Relaxed structures from a DFT study of these cases:
- an O vacancy with added S near the interface of amorphous SiO2 on amorphous InGaZnO4 (model 2)
- an O vacancy near the interface of amorphous SiO2 on amorphous InGaZnO4 (model 2)

They can include metastable forms and reference structures, such as a clean host or a free molecule. Learned potentials proposed many of the starting structures, and made any amorphous part.

A periodic cell (Ga20In20O149SSi35Zn20, charge +3, net moment 1 μB), relaxed in r2SCAN:
245
Lattice="11 0 0 0 11 0 0 0 26.7144" pbc="T T T"
O 4.753 3.193 0.009
In 8.379 5.77 0.078
In 0.004 9.037 0.061
O 6.99 1.467 0.24
O 3.508 9.053 0.15
Zn 9.025 1.205 0.252
Zn 10.737 3.537 0.605
O 7.236 3.969 0.587
O 6.713 6.919 0.745
O 6.795 9.492 0.906
Zn 5.869 0.163 0.973
Ga 2.543 10.506 1.117
O 9.754 10.594 1.067
Zn 2.652 7.556 1.236
O 9.726 7.865 1.308
Zn 2.347 2.543 1.717
O 3.943 6.226 1.684
O 4.216 0.048 1.82
O 9.565 2.427 1.82
O 1.433 9.179 1.828
O 1.032 4.069 2.01
O 9.093 5.356 2.094
O 1.612 0.845 2.199
In 8.442 9.222 2.288
Zn 10.693 6.591 2.354
Zn 10.562 0.723 2.496
In 7.901 3.445 2.604
In 5.712 6.639 2.575
O 1.476 6.84 2.941
O 3.464 3.289 3.04
In 2.814 5.239 3.171
O 6.61 2.033 3.426
O 7.453 7.645 3.457
Ga 4.582 10.25 3.479
O 8.996 10.835 3.545
O 6.761 5.075 3.644
Ga 1.626 8.59 3.649
O 3.538 8.75 3.717
In 0.057 3.605 3.777
Ga 8.492 5.998 3.837
O 6.403 10.205 3.766
Zn 4.803 2.385 4.026
O 0.116 1.602 4.211
Zn 1.92 0.84 4.334
O 9.152 4.064 4.407
O 4.428 6.229 4.412
O 10.057 6.754 4.436
O 3.878 0.604 4.528
Ga 7.316 0.7 4.5
O 0.895 10.011 4.64
O 1.52 4.647 5.07
Zn 6.909 8.658 5.129
Zn 10.04 10.968 5.215
Ga 5.735 5.146 5.323
Ga 3.725 7.693 5.446
O 1.801 7.779 5.549
O 4.59 3.615 5.638
O 8.659 1.31 5.695
O 5.054 8.995 5.952
O 8.402 9.553 6.039
Ga 2.756 3.627 6.099
In 0.241 6.335 6.122
O 6.649 6.738 6.124
O 6.208 0.948 6.242
O 2.271 1.828 6.201
In 9.022 3.272 6.411
O 7.047 4.233 6.399
In 4.355 0.007 6.523
Ga 1.11 9.461 6.478
O 10.991 10.966 6.938
O 3.983 6.662 7.031
O 9.544 5.321 7.134
Zn 6.089 2.719 7.204
Ga 7.731 5.808 7.328
O 2.703 9.898 7.269
Zn 7.871 0.417 7.354
Ga 0.864 1.505 7.405
O 10.88 8.315 7.45
O 10.83 3.013 7.456
Zn 5.56 7.738 7.504
Ga 9.062 8.831 7.578
O 2.812 4.089 7.874
O 7.943 2.308 8.145
O 1.074 6.085 8.179
Ga 2.967 5.938 8.354
O 8.182 7.417 8.365
O 4.416 0.665 8.575
Zn 10.987 4.519 8.693
Zn 3.366 2.491 8.832
O 8.377 10.133 8.757
O 5.382 3.09 8.979
O 5.417 8.801 9.018
O 1.688 1.475 9.06
O 7.169 5.25 9.068
Ga 0.664 7.816 9.236
In 3.518 9.725 9.188
O 2.577 7.755 9.549
Ga 8.578 2.705 9.828
O 4.129 5.732 9.825
Ga 8.706 6.173 9.826
Ga 5.646 4.677 9.949
O 0.518 9.591 10.016
Zn 9.829 10.563 10.025
O 9.955 1.509 10.094
O 9.471 4.381 10.162
O 10.323 7.068 10.23
In 7.014 8.915 10.311
In 5.266 1.296 10.462
Ga 0.673 2.014 10.486
O 3.744 2.718 10.785
O 1.04 3.833 10.793
O 7.322 2.137 11.089
Ga 3.685 7.097 11.13
O 3.504 10.648 11.055
O 7.877 7.11 11.193
O 6.095 10.592 11.322
O 8.726 9.732 11.505
Ga 2.729 3.965 11.621
In 1.568 10.136 11.736
O 5.901 4.74 11.769
O 5.306 7.866 11.831
Zn 10.578 4.683 11.919
O 0.906 1.124 12.059
O 2.957 5.717 12.244
In 9.652 7.95 12.262
O 2.719 8.301 12.279
In 7.62 0.371 12.463
Zn 6.929 3.384 12.687
O 10.793 6.315 12.847
In 6.684 6.414 12.794
In 4.408 9.653 12.756
Zn 1.467 7.083 13.185
O 0.309 9.074 13.29
O 2.636 3.401 13.373
O 6.176 1.826 13.47
O 8.085 4.732 13.54
O 10.356 3.473 13.594
O 8.161 7.581 13.844
O 2.437 10.521 13.784
O 8.981 0.73 13.856
In 0.965 2.103 13.864
O 5.65 10.46 14.18
In 3.451 5.081 14.26
O 5.246 6.268 14.408
Si 1.135 9.879 14.474
Si 9.196 4.101 14.576
Si 5.632 0.979 14.756
O 0.171 0.098 14.984
O 2.182 6.52 15.12
O 4.159 1.487 15.215
Si 9.528 10.989 15.15
O 8.991 9.49 15.338
Si 8.172 8.111 15.374
O 8.34 3.04 15.457
O 1.669 2.525 15.693
O 9.896 5.033 15.737
Si 5.285 7.264 15.721
O 4.019 8.282 15.686
O 6.607 8.147 15.826
O 1.423 8.94 15.75
O 6.611 1.173 16.046
Si 3.191 2.402 16.103
O 3.945 3.956 16.108
Si 2.508 7.803 16.072
O 9.195 0.779 16.509
Si 8.003 1.864 16.509
O 8.873 7.233 16.525
O 5.035 6.242 16.959
Si 9.454 5.843 17.066
Si 4.699 4.723 17.381
O 3.165 1.942 17.641
O 2.461 7.62 17.694
O 6.02 3.956 17.795
O 8.002 2.416 18.029
O 8.382 5.053 17.987
O 10.648 6.225 18.144
O 0.758 0.731 18.316
Si 7.46 3.841 18.533
O 3.674 4.714 18.61
Si 1.978 1.772 18.712
O 1.32 3.17 19.192
Si 2.887 8.024 19.181
O 9.846 9.718 19.189
O 3.342 9.533 19.473
Si 10.891 10.958 19.46
Si 10.662 6.399 19.746
O 3.89 6.981 19.853
O 2.813 1.139 19.956
O 7.352 3.886 20.137
Si 3.798 5.372 20.082
O 10.075 1.061 20.332
O 9.528 7.382 20.348
O 1.071 10.27 20.396
O 10.894 4.982 20.483
Si 9.21 8.981 20.538
Si 2.656 10.637 20.483
Si 1.167 3.945 20.6
S 1.289 7.612 20.622
O 5.136 5.046 20.843
O 2.463 4.907 20.868
O 7.642 9.08 20.931
Si 6.487 4.393 21.413
O 7.845 0.54 21.832
Si 9.468 0.537 21.755
O 1.05 2.854 21.778
O 9.861 9.908 21.756
O 3.169 10.577 21.982
O 7.298 5.492 22.249
Si 7.224 10.058 22.195
O 5.976 3.159 22.317
O 5.631 9.962 22.29
O 10.113 1.452 22.909
Si 4.38 10.643 23.044
Si 0.5 2.253 23.176
O 9.59 5.005 23.39
O 8.8 7.421 23.359
O 4.856 1.108 23.503
Si 8.228 5.897 23.513
Si 5.34 2.628 23.683
O 7.84 9.758 23.673
O 1.426 1.234 24.052
O 3.993 3.406 24.221
O 0.441 3.479 24.205
O 0.919 6.006 24.284
O 3.843 9.875 24.345
Si 8.85 8.689 24.372
Si 10.749 4.895 24.486
O 6.483 2.817 24.827
O 3.202 7.331 24.825
O 7.527 5.653 24.92
O 10.279 9.219 24.852
Si 2.029 6.369 25.406
Si 3.981 8.649 25.374
O 5.568 8.34 25.457
Si 1.212 1.277 25.673
Si 3.469 3.541 25.745
O 8.147 8.207 25.781
O 2.717 4.955 25.944
O 10.208 4.905 26.039
O 10.789 1.843 26.208
O 2.39 2.363 26.282
O 1.515 10.815 26.294
Si 6.362 2.917 26.438
Si 6.73 8.261 26.543
O 1.274 7.157 26.605

A periodic cell (Ga20In20O149SSi35Zn20, charge +4), relaxed in r2SCAN:
245
Lattice="11 0 0 0 11 0 0 0 26.7144" pbc="T T T"
O 4.758 3.191 0.012
In 8.364 5.747 0.049
In 0.006 9.056 0.055
Zn 9.033 1.201 0.237
O 7.005 1.465 0.24
O 3.518 9.031 0.174
Zn 10.747 3.544 0.597
O 7.237 3.962 0.585
O 6.717 6.909 0.746
O 6.819 9.486 0.911
Zn 5.891 0.154 0.961
Ga 2.569 10.516 1.119
O 9.766 10.602 1.076
Zn 2.641 7.576 1.256
O 9.751 7.905 1.341
Zn 2.358 2.545 1.693
O 3.936 6.245 1.683
O 4.24 0.045 1.816
O 9.572 2.439 1.816
O 1.446 9.193 1.837
O 1.047 4.07 2.008
O 9.108 5.372 2.075
O 1.647 0.843 2.225
Zn 10.703 6.594 2.336
In 8.45 9.242 2.312
Zn 10.559 0.75 2.49
In 7.897 3.444 2.599
In 5.72 6.647 2.574
O 1.494 6.862 2.907
O 3.487 3.286 3.006
In 2.823 5.234 3.172
O 6.615 2.03 3.429
O 7.466 7.646 3.463
Ga 4.591 10.251 3.479
O 6.766 5.079 3.631
O 8.989 10.858 3.567
Ga 1.622 8.609 3.665
O 3.533 8.761 3.716
In 0.056 3.621 3.772
Ga 8.504 6.001 3.823
O 6.408 10.197 3.769
Zn 4.809 2.384 4.026
O 0.131 1.62 4.213
Zn 1.934 0.875 4.34
O 9.149 4.068 4.395
O 4.436 6.238 4.4
O 10.087 6.743 4.41
O 3.886 0.605 4.533
Ga 7.332 0.695 4.495
O 0.886 10.033 4.648
O 1.536 4.668 5.044
Zn 6.916 8.654 5.138
Zn 10.059 10.988 5.203
Ga 5.742 5.145 5.314
Ga 3.724 7.699 5.438
O 1.792 7.788 5.531
O 4.58 3.63 5.61
O 8.678 1.311 5.702
O 5.057 8.994 5.946
Ga 2.759 3.65 6.094
In 0.234 6.342 6.133
O 6.646 6.739 6.123
O 8.402 9.55 6.052
O 6.231 0.955 6.237
O 2.263 1.849 6.171
In 9.034 3.287 6.412
O 7.047 4.232 6.392
In 4.382 0.002 6.529
Ga 1.11 9.47 6.487
O 10.99 10.986 6.928
O 3.969 6.667 7.019
O 9.54 5.332 7.108
Zn 6.122 2.719 7.234
Ga 7.733 5.811 7.326
O 2.709 9.902 7.26
Zn 7.893 0.418 7.359
Ga 0.867 1.527 7.392
O 10.851 3.042 7.442
Zn 5.553 7.729 7.502
O 10.884 8.327 7.454
Ga 9.06 8.832 7.592
O 2.794 4.101 7.869
O 7.971 2.307 8.134
O 1.065 6.091 8.182
Ga 2.961 5.955 8.357
O 8.196 7.409 8.373
O 4.426 0.655 8.572
Zn 0.03 4.502 8.732
Zn 3.376 2.515 8.841
O 8.373 10.133 8.766
O 1.704 1.48 9.037
O 5.358 3.094 8.97
O 5.416 8.796 9.009
O 7.172 5.245 9.059
Ga 0.663 7.822 9.244
In 3.52 9.725 9.186
O 2.572 7.756 9.542
Ga 8.584 2.697 9.827
O 4.133 5.741 9.814
Ga 8.699 6.163 9.834
Ga 5.644 4.673 9.934
O 0.496 9.589 10.025
Zn 9.808 10.572 10.047
O 9.974 1.511 10.072
O 9.47 4.379 10.163
O 10.321 7.067 10.242
In 6.992 8.912 10.326
In 5.271 1.322 10.457
Ga 0.695 1.999 10.479
O 3.702 2.68 10.805
O 1.037 3.829 10.772
O 7.325 2.133 11.084
Ga 3.69 7.087 11.133
O 3.485 10.629 11.053
O 7.875 7.108 11.196
O 6.074 10.602 11.311
O 8.703 9.736 11.515
Ga 2.724 3.954 11.63
In 1.558 10.126 11.738
O 5.902 4.737 11.753
O 5.308 7.872 11.828
Zn 10.558 4.633 11.921
O 0.896 1.115 12.056
O 2.962 5.707 12.245
In 9.633 7.965 12.27
O 2.716 8.288 12.272
In 7.576 0.361 12.493
Zn 6.934 3.386 12.676
O 10.818 6.312 12.766
In 6.68 6.405 12.796
In 4.397 9.654 12.76
Zn 1.476 7.085 13.201
O 0.312 9.039 13.298
O 2.603 3.403 13.382
O 6.156 1.847 13.469
O 8.092 4.731 13.523
O 10.357 3.479 13.598
O 8.98 0.743 13.837
O 8.175 7.557 13.847
O 2.43 10.504 13.778
In 0.951 2.088 13.869
O 5.667 10.477 14.156
In 3.442 5.071 14.273
O 5.237 6.257 14.399
Si 1.13 9.868 14.478
Si 9.188 4.105 14.579
Si 5.624 0.992 14.756
O 0.161 0.092 14.962
O 2.166 6.529 15.105
Si 9.516 10.994 15.134
O 4.145 1.475 15.219
O 8.97 9.497 15.305
Si 8.168 8.109 15.373
O 8.336 3.043 15.453
O 1.659 2.513 15.695
O 9.885 5.055 15.724
Si 5.277 7.255 15.714
O 4.012 8.275 15.668
O 6.599 8.137 15.806
O 1.418 8.943 15.76
O 6.607 1.179 16.04
Si 3.181 2.39 16.113
O 3.929 3.946 16.112
Si 2.503 7.802 16.077
O 9.191 0.779 16.496
Si 8 1.867 16.508
O 8.877 7.252 16.531
O 5.02 6.234 16.948
Si 9.449 5.854 17.069
Si 4.691 4.716 17.385
O 3.147 1.926 17.647
O 2.462 7.608 17.69
O 6.017 3.947 17.778
O 8.005 2.417 18.024
O 8.368 5.057 17.968
O 10.641 6.226 18.146
O 0.742 0.725 18.328
Si 7.455 3.842 18.523
O 3.673 4.705 18.616
Si 1.964 1.763 18.726
O 1.311 3.163 19.199
Si 2.864 8.012 19.19
O 9.83 9.718 19.203
O 3.322 9.525 19.476
Si 10.872 10.957 19.474
Si 10.672 6.41 19.75
O 3.886 6.976 19.848
O 2.802 1.128 19.968
O 7.343 3.883 20.125
Si 3.791 5.37 20.088
O 10.058 1.059 20.35
O 9.514 7.374 20.353
O 1.055 10.283 20.421
O 10.889 4.984 20.482
Si 2.65 10.624 20.494
Si 1.159 3.946 20.603
S 1.273 7.622 20.609
Si 9.203 8.972 20.552
O 5.131 5.047 20.848
O 2.464 4.89 20.877
O 7.634 9.072 20.95
Si 6.484 4.391 21.402
Si 9.459 0.53 21.775
O 1.035 2.854 21.784
O 9.851 9.901 21.773
O 7.836 0.532 21.864
O 3.163 10.562 21.994
O 7.31 5.488 22.228
Si 7.217 10.047 22.214
O 5.981 3.159 22.316
O 5.625 9.95 22.319
O 10.11 1.443 22.929
Si 4.371 10.64 23.057
Si 0.496 2.249 23.179
O 9.596 4.994 23.39
O 8.813 7.409 23.364
O 4.842 1.11 23.507
Si 8.233 5.885 23.493
Si 5.339 2.628 23.677
O 7.83 9.738 23.695
O 1.43 1.231 24.056
O 3.998 3.415 24.222
O 0.445 3.471 24.22
O 0.923 6.005 24.296
Si 8.855 8.676 24.373
O 3.839 9.882 24.373
Si 10.756 4.89 24.484
O 6.483 2.808 24.825
O 3.213 7.324 24.844
O 7.514 5.637 24.895
O 10.283 9.22 24.851
Si 2.032 6.368 25.417
Si 3.992 8.643 25.382
O 5.581 8.35 25.47
Si 1.223 1.278 25.672
Si 3.477 3.545 25.744
O 8.168 8.172 25.79
O 10.207 4.907 26.038
O 2.717 4.954 25.96
O 10.802 1.839 26.224
O 2.398 2.363 26.288
O 1.53 10.819 26.307
Si 6.364 2.91 26.432
Si 6.748 8.255 26.548
O 1.276 7.165 26.615

A periodic cell (Ga20In20O149SSi35Zn20, charge +1, net moment 1 μB), relaxed in r2SCAN:
245
Lattice="11 0 0 0 11 0 0 0 26.7144" pbc="T T T"
In 10.97 9.024 0.046
In 8.411 5.791 0.109
O 3.489 9.034 0.143
Zn 9.02 1.164 0.245
O 6.984 1.465 0.205
Zn 10.734 3.51 0.614
O 7.233 3.976 0.59
O 6.716 6.917 0.742
O 6.784 9.486 0.903
Zn 5.882 0.171 0.986
O 9.727 10.54 1.008
Ga 2.527 10.501 1.11
Zn 2.636 7.545 1.235
O 9.703 7.795 1.269
Zn 2.363 2.537 1.726
O 3.95 6.237 1.685
O 4.215 0.029 1.794
O 9.546 2.406 1.794
O 1.408 9.166 1.814
O 1.028 4.06 2.011
O 9.094 5.324 2.11
O 1.625 0.839 2.171
In 8.468 9.223 2.266
Zn 10.577 0.729 2.441
Zn 10.697 6.568 2.352
In 7.903 3.432 2.607
In 5.719 6.646 2.581
O 1.478 6.83 2.938
O 3.521 3.314 2.987
In 2.833 5.239 3.184
O 6.609 2.005 3.395
O 7.465 7.641 3.455
Ga 4.557 10.254 3.465
O 6.756 5.07 3.649
Ga 1.603 8.587 3.64
O 8.943 10.824 3.553
O 3.507 8.762 3.715
O 6.364 10.182 3.75
In 0.063 3.61 3.791
Ga 8.491 5.987 3.844
Zn 4.818 2.398 4.029
Zn 1.92 0.847 4.284
O 0.15 1.636 4.252
O 9.15 4.06 4.414
O 4.434 6.257 4.412
O 10.061 6.747 4.432
O 3.865 0.621 4.499
Ga 7.339 0.658 4.453
O 0.874 10.015 4.623
Zn 10.09 0.073 5.142
O 1.536 4.648 5.074
Zn 6.882 8.668 5.119
Ga 5.729 5.146 5.331
Ga 3.706 7.715 5.447
O 1.776 7.786 5.541
O 4.572 3.643 5.611
O 8.652 1.313 5.667
O 5.026 9.013 5.955
Ga 2.761 3.626 6.125
In 0.237 6.334 6.126
O 6.64 6.732 6.131
O 8.311 9.563 6.095
O 6.199 0.961 6.223
O 2.342 1.81 6.256
In 9.036 3.256 6.418
O 7.046 4.225 6.404
In 4.315 0.062 6.511
Ga 1.08 9.474 6.469
O 10.973 10.983 6.916
O 3.96 6.68 7.026
O 9.545 5.315 7.126
Zn 7.861 0.382 7.314
Zn 6.134 2.7 7.257
Ga 7.728 5.795 7.331
O 2.68 9.896 7.256
Ga 0.885 1.495 7.406
O 10.876 3.024 7.428
Zn 5.552 7.747 7.49
O 10.86 8.327 7.452
Ga 9.037 8.832 7.583
O 2.793 4.115 7.889
O 8.023 2.274 8.123
O 1.059 6.103 8.184
Ga 2.96 5.954 8.36
O 8.19 7.401 8.368
O 4.418 0.631 8.569
Zn 0.002 4.51 8.684
O 8.363 10.123 8.787
Zn 3.334 2.513 8.86
O 5.391 3.074 8.995
O 5.407 8.757 9.039
O 1.665 1.438 9.077
O 7.18 5.239 9.074
Ga 0.649 7.819 9.235
In 3.524 9.724 9.168
O 2.563 7.758 9.553
Ga 8.593 2.705 9.807
O 4.145 5.753 9.814
Ga 8.702 6.172 9.827
Ga 5.639 4.654 9.925
O 0.492 9.579 10.035
Zn 9.82 10.572 10.028
O 9.952 1.508 10.15
O 9.485 4.385 10.151
O 10.32 7.064 10.248
In 7.014 8.936 10.304
In 5.269 1.347 10.419
Ga 0.683 2 10.505
O 3.684 2.654 10.838
O 1.038 3.821 10.82
O 3.481 10.613 11.048
O 7.342 2.163 11.09
Ga 3.682 7.096 11.126
O 7.871 7.117 11.194
O 6.085 10.63 11.301
O 8.717 9.736 11.525
Ga 2.735 3.934 11.653
In 1.56 10.125 11.739
O 5.89 4.749 11.759
O 5.298 7.878 11.84
Zn 10.586 4.692 11.908
O 0.898 1.112 12.087
O 2.962 5.707 12.237
In 9.643 7.947 12.261
O 2.709 8.286 12.289
In 7.629 0.402 12.429
Zn 6.919 3.398 12.668
In 4.403 9.666 12.735
In 6.665 6.425 12.785
O 10.777 6.309 12.868
Zn 1.45 7.088 13.186
O 0.3 9.066 13.307
O 2.585 3.439 13.425
O 6.194 1.832 13.471
O 10.325 3.474 13.595
O 8.056 4.745 13.555
O 8.144 7.584 13.85
O 2.433 10.509 13.796
O 8.96 0.726 13.864
In 0.939 2.116 13.874
O 5.622 10.466 14.181
In 3.43 5.118 14.265
O 5.228 6.295 14.412
Si 1.129 9.878 14.484
Si 9.172 4.107 14.577
Si 5.625 0.987 14.742
O 0.155 0.094 14.987
O 2.163 6.541 15.144
O 4.154 1.519 15.185
Si 9.515 10.986 15.152
Si 8.157 8.111 15.378
O 8.979 9.488 15.353
O 8.319 3.043 15.461
O 1.643 2.491 15.715
O 9.878 5.031 15.741
Si 5.271 7.277 15.735
O 4.004 8.289 15.729
O 6.594 8.159 15.837
O 1.411 8.956 15.775
O 6.593 1.169 16.046
Si 3.177 2.412 16.085
O 3.918 3.974 16.106
Si 2.488 7.814 16.112
O 9.18 0.781 16.51
Si 7.984 1.862 16.506
O 8.854 7.228 16.528
O 5.042 6.238 16.963
Si 9.44 5.84 17.074
Si 4.677 4.727 17.385
O 3.188 1.945 17.62
O 2.429 7.622 17.725
O 5.992 3.943 17.797
O 7.977 2.411 18.027
O 8.351 5.048 17.974
O 10.632 6.206 18.144
O 0.788 0.721 18.331
Si 7.437 3.838 18.528
O 3.657 4.724 18.614
Si 2.016 1.764 18.707
O 1.334 3.153 19.179
Si 2.796 8.004 19.245
O 9.916 9.696 19.199
O 3.255 9.523 19.526
Si 10.904 10.985 19.492
Si 10.674 6.401 19.754
O 2.899 1.152 19.926
O 3.872 6.984 19.856
O 7.338 3.884 20.134
Si 3.778 5.381 20.092
O 9.984 1.069 20.289
O 9.466 7.34 20.318
O 10.886 4.95 20.459
Si 9.229 8.953 20.523
O 1.052 10.461 20.534
Si 2.65 10.683 20.52
Si 1.164 3.929 20.588
S 1.212 7.619 20.625
O 5.13 5.054 20.837
O 2.479 4.845 20.887
O 7.648 9.08 20.894
Si 6.466 4.379 21.41
Si 9.43 0.535 21.729
O 9.832 9.909 21.748
O 7.808 0.535 21.825
O 1.03 2.816 21.751
O 3.205 10.654 22.005
Si 7.226 10.035 22.173
O 5.951 3.128 22.291
O 7.272 5.452 22.282
O 5.633 9.918 22.285
O 10.085 1.444 22.883
Si 4.412 10.631 23.061
Si 0.481 2.228 23.153
O 8.767 7.404 23.339
O 9.581 4.993 23.393
Si 8.218 5.879 23.528
O 4.945 1.066 23.56
Si 5.361 2.612 23.685
O 7.845 9.747 23.651
O 1.402 1.21 24.032
O 3.992 3.366 24.2
O 0.431 3.459 24.178
O 0.916 5.981 24.278
O 3.844 9.853 24.341
Si 8.847 8.672 24.352
Si 10.745 4.872 24.483
O 6.504 2.865 24.813
O 3.197 7.313 24.815
O 10.293 9.161 24.812
O 7.547 5.657 24.95
Si 2.026 6.349 25.398
Si 3.972 8.629 25.375
O 5.558 8.318 25.457
Si 1.206 1.259 25.658
Si 3.469 3.515 25.726
O 8.136 8.222 25.765
O 2.726 4.935 25.919
O 10.214 4.879 26.037
O 10.787 1.829 26.194
O 2.39 2.344 26.253
O 1.514 10.797 26.27
Si 6.372 2.928 26.429
Si 6.726 8.258 26.541
O 1.271 7.131 26.597
O 4.757 3.181 26.698

A periodic cell (Ga20In20O149SSi35Zn20), relaxed in r2SCAN:
245
Lattice="11 0 0 0 11 0 0 0 26.7144" pbc="T T T"
In 10.985 9.018 0.037
In 8.431 5.8 0.114
O 3.502 9.025 0.139
Zn 9.038 1.155 0.241
O 7 1.465 0.196
Zn 10.744 3.501 0.615
O 7.246 3.978 0.588
O 6.73 6.92 0.747
O 6.792 9.489 0.896
Zn 5.899 0.182 0.999
O 9.748 10.529 0.985
Ga 2.537 10.496 1.1
Zn 2.649 7.538 1.231
O 9.714 7.782 1.258
Zn 2.368 2.529 1.729
O 3.961 6.231 1.687
O 4.223 0.025 1.788
O 9.553 2.401 1.795
O 1.425 9.156 1.806
O 1.036 4.056 2.012
O 9.104 5.323 2.114
O 1.627 0.831 2.154
In 8.485 9.224 2.253
Zn 10.572 0.712 2.447
Zn 10.707 6.568 2.357
In 7.91 3.432 2.606
In 5.727 6.651 2.585
O 1.489 6.823 2.941
O 3.54 3.314 2.969
In 2.844 5.233 3.188
O 6.609 2 3.371
O 7.473 7.643 3.454
Ga 4.561 10.256 3.465
O 8.941 10.809 3.536
Ga 1.625 8.584 3.637
O 6.762 5.071 3.651
O 3.528 8.751 3.705
In 0.067 3.605 3.791
Ga 8.497 5.988 3.846
O 6.364 10.189 3.752
Zn 4.825 2.393 4.03
O 0.167 1.634 4.247
Zn 1.921 0.826 4.265
Ga 7.364 0.661 4.431
O 9.157 4.071 4.414
O 4.441 6.257 4.415
O 10.067 6.754 4.433
O 3.861 0.624 4.489
O 0.916 10.011 4.616
Zn 10.087 0.095 5.15
O 1.544 4.641 5.074
Zn 6.885 8.681 5.112
Ga 5.734 5.147 5.334
Ga 3.717 7.715 5.452
O 1.79 7.778 5.545
O 8.632 1.344 5.649
O 4.57 3.647 5.599
O 5.027 9.017 5.957
Ga 2.766 3.62 6.131
In 0.246 6.338 6.123
O 6.65 6.737 6.129
O 8.303 9.573 6.102
O 6.173 0.969 6.235
O 2.364 1.802 6.282
In 9.033 3.248 6.416
O 7.043 4.23 6.413
In 4.299 0.081 6.513
Ga 1.088 9.482 6.463
O 10.985 10.975 6.93
O 3.974 6.68 7.033
O 9.551 5.314 7.126
Zn 7.855 0.392 7.29
Zn 6.145 2.694 7.267
Ga 7.734 5.799 7.331
O 2.689 9.889 7.262
Ga 0.89 1.488 7.413
O 10.887 3.025 7.417
O 10.866 8.326 7.448
Zn 5.565 7.758 7.486
Ga 9.046 8.844 7.58
O 2.801 4.12 7.892
O 8.039 2.277 8.132
O 1.064 6.106 8.187
Ga 2.966 5.956 8.362
O 8.202 7.408 8.365
O 4.414 0.634 8.585
Zn 10.991 4.516 8.665
O 8.369 10.133 8.787
Zn 3.332 2.515 8.867
O 5.397 3.08 9.002
O 5.415 8.755 9.045
O 1.661 1.442 9.09
O 7.182 5.255 9.077
Ga 0.653 7.824 9.233
In 3.535 9.727 9.173
O 2.567 7.763 9.557
Ga 8.597 2.713 9.809
O 4.144 5.756 9.822
Ga 8.705 6.184 9.827
Ga 5.641 4.659 9.925
O 0.494 9.582 10.042
Zn 9.83 10.585 10.017
O 9.491 4.396 10.149
O 9.954 1.519 10.174
O 10.325 7.072 10.25
In 7.028 8.956 10.296
In 5.274 1.36 10.421
Ga 0.688 2.01 10.518
O 1.044 3.827 10.838
O 3.684 2.656 10.851
O 7.349 2.177 11.097
Ga 3.68 7.1 11.133
O 3.484 10.61 11.057
O 7.874 7.132 11.193
O 6.094 10.641 11.302
O 8.728 9.749 11.524
Ga 2.744 3.939 11.665
In 1.563 10.129 11.745
O 5.896 4.761 11.759
O 5.295 7.885 11.847
Zn 10.593 4.707 11.907
O 0.905 1.116 12.098
O 2.968 5.713 12.247
In 9.648 7.959 12.26
O 2.707 8.289 12.296
In 7.641 0.418 12.424
Zn 6.922 3.41 12.672
In 4.405 9.67 12.742
In 6.665 6.439 12.785
O 10.779 6.322 12.872
Zn 1.451 7.1 13.21
O 0.305 9.072 13.318
O 2.586 3.452 13.438
O 6.202 1.839 13.472
O 10.325 3.488 13.595
O 8.058 4.761 13.556
O 8.146 7.599 13.848
O 2.44 10.512 13.802
O 8.975 0.739 13.858
In 0.938 2.13 13.878
O 5.622 10.474 14.186
In 3.43 5.132 14.278
O 5.231 6.307 14.415
Si 1.137 9.884 14.495
Si 9.173 4.122 14.579
Si 5.627 0.996 14.742
O 0.161 0.101 14.992
O 4.157 1.535 15.175
O 2.163 6.553 15.155
Si 9.521 10.998 15.151
O 8.971 9.506 15.348
Si 8.162 8.12 15.379
O 8.315 3.052 15.451
O 1.643 2.496 15.718
O 9.878 5.038 15.744
Si 5.275 7.281 15.745
O 4.007 8.29 15.745
O 6.6 8.162 15.842
O 1.419 8.965 15.785
O 6.595 1.179 16.046
Si 3.178 2.42 16.084
O 3.917 3.982 16.11
Si 2.49 7.82 16.141
O 9.184 0.797 16.505
Si 7.987 1.876 16.504
O 8.877 7.244 16.519
O 5.059 6.233 16.965
Si 9.446 5.852 17.081
Si 4.673 4.73 17.398
O 3.199 1.944 17.613
O 2.428 7.622 17.742
O 5.98 3.931 17.811
O 8.322 5.07 17.947
O 7.986 2.43 18.021
O 10.633 6.196 18.148
O 0.81 0.716 18.345
Si 7.434 3.853 18.526
O 3.65 4.735 18.618
Si 2.042 1.758 18.718
O 1.354 3.145 19.181
O 9.949 9.7 19.211
Si 2.744 7.99 19.292
Si 10.916 0.002 19.517
O 3.213 9.52 19.555
Si 10.697 6.417 19.766
O 3.882 6.994 19.848
O 2.954 1.151 19.916
O 7.35 3.898 20.132
Si 3.774 5.4 20.099
O 9.947 1.076 20.276
O 9.427 7.313 20.297
O 10.889 4.938 20.444
Si 9.257 8.932 20.52
Si 2.651 10.701 20.541
Si 1.172 3.933 20.584
S 1.165 7.653 20.617
O 1.049 10.585 20.612
O 5.138 5.058 20.828
O 2.502 4.817 20.901
O 7.668 9.081 20.886
Si 6.468 4.385 21.406
Si 9.426 0.533 21.723
O 1.03 2.811 21.744
O 7.804 0.534 21.837
O 9.831 9.909 21.752
O 3.231 10.682 22.019
Si 7.242 10.023 22.167
O 5.96 3.125 22.282
O 7.268 5.448 22.295
O 5.649 9.899 22.287
O 10.086 1.44 22.879
Si 0.485 2.22 23.141
Si 4.439 10.628 23.064
O 8.777 7.395 23.34
O 9.583 4.981 23.397
Si 8.224 5.872 23.532
O 4.991 1.054 23.576
Si 5.385 2.607 23.68
O 7.854 9.737 23.652
O 1.407 1.204 24.024
O 0.436 3.449 24.173
O 4.01 3.351 24.194
O 0.924 5.97 24.278
Si 8.861 8.665 24.347
O 3.867 9.851 24.344
Si 10.753 4.861 24.481
O 6.527 2.878 24.807
O 3.205 7.309 24.808
O 10.31 9.145 24.804
O 7.559 5.658 24.959
Si 2.038 6.341 25.392
Si 3.985 8.622 25.371
O 5.569 8.3 25.456
Si 1.22 1.254 25.649
Si 3.485 3.505 25.718
O 8.149 8.223 25.765
O 2.746 4.928 25.909
O 10.225 4.87 26.037
O 10.804 1.825 26.194
O 2.404 2.338 26.244
O 1.532 10.79 26.256
Si 6.391 2.931 26.423
Si 6.737 8.257 26.54
O 1.286 7.119 26.594
O 4.774 3.176 26.69
